Relaxed surfaces of RhTaO4 (I41md)

Miller indices refer to the conventional cell with roughly a = 6.6 Å, c = 6.0 Å. A slab's termination, or an adsorbate's site, needn't be the most stable one. Unless it was free, the lattice is the bulk crystal's, which may come from another functional.

A (100) slab (24 O, 6 Rh and 6 Ta atoms), relaxed in RPBE:
36
Lattice="6.084 0 0 0 6.8014 0 0 0 24.4553" pbc="T T F"
O 1.509 0 7.549
O 4.523 0 7.457
Ta 3.056 0 8.595
O 5.966 2.045 8.696
O 3.118 2.121 8.67
O 3.118 4.68 8.67
O 5.966 4.756 8.696
Rh 6.042 0 8.84
Rh 1.469 3.401 8.771
Ta 4.609 3.401 9.05
O 1.545 0 10.205
O 4.457 0 10.169
O 1.511 3.401 10.787
O 4.645 3.401 10.931
Ta 1.608 0 12.228
Rh 4.542 0 12.228
O 0.039 1.388 12.228
O 2.977 1.38 12.228
Ta 0.243 3.401 12.228
Rh 3.019 3.401 12.228
O 0.039 5.414 12.228
O 2.977 5.421 12.228
O 4.645 3.401 13.525
O 1.511 3.401 13.668
O 1.545 0 14.25
O 4.457 0 14.286
Ta 4.609 3.401 15.406
Rh 6.042 0 15.615
Rh 1.469 3.401 15.684
O 5.966 2.045 15.76
O 3.118 2.121 15.786
O 3.118 4.68 15.786
O 5.966 4.756 15.76
Ta 3.056 0 15.861
O 1.509 0 16.907
O 4.523 0 16.998

A (100) slab with H added as an adsorbate (1 H, 24 O, 6 Rh and 6 Ta atoms), relaxed in RPBE with the first 24 atoms held:
37
Lattice="6.084 0 0 0 6.8014 0 0 0 24.4553" pbc="T T F"
O 4.523 0 6.207
O 1.509 0 6.299
Ta 3.056 0 7.345
O 5.966 2.045 7.446
O 3.118 2.121 7.42
O 3.118 4.68 7.42
O 5.966 4.756 7.446
Rh 1.469 3.401 7.521
Rh 6.042 0 7.59
Ta 4.609 3.401 7.8
O 4.457 0 8.919
O 1.545 0 8.955
O 1.511 3.401 9.537
O 4.645 3.401 9.681
Ta 1.608 0 10.978
Rh 4.542 0 10.978
O 0.039 1.388 10.978
O 2.977 1.38 10.978
Ta 0.243 3.401 10.978
Rh 3.019 3.401 10.978
O 0.039 5.414 10.978
O 2.977 5.421 10.978
O 4.645 3.401 12.275
O 1.511 3.401 12.418
O 1.566 0.002 13.089
O 4.462 0.014 13.058
Ta 4.596 3.405 14.158
Rh 6.026 0.008 14.436
Ta 3.19 0 14.51
Rh 1.455 3.417 14.497
O 5.939 4.756 14.549
O 3.118 2.108 14.606
O 5.948 2.068 14.586
O 3.125 4.716 14.587
O 4.488 0.022 15.845
O 1.503 6.768 15.787
H 1.362 0.614 16.496
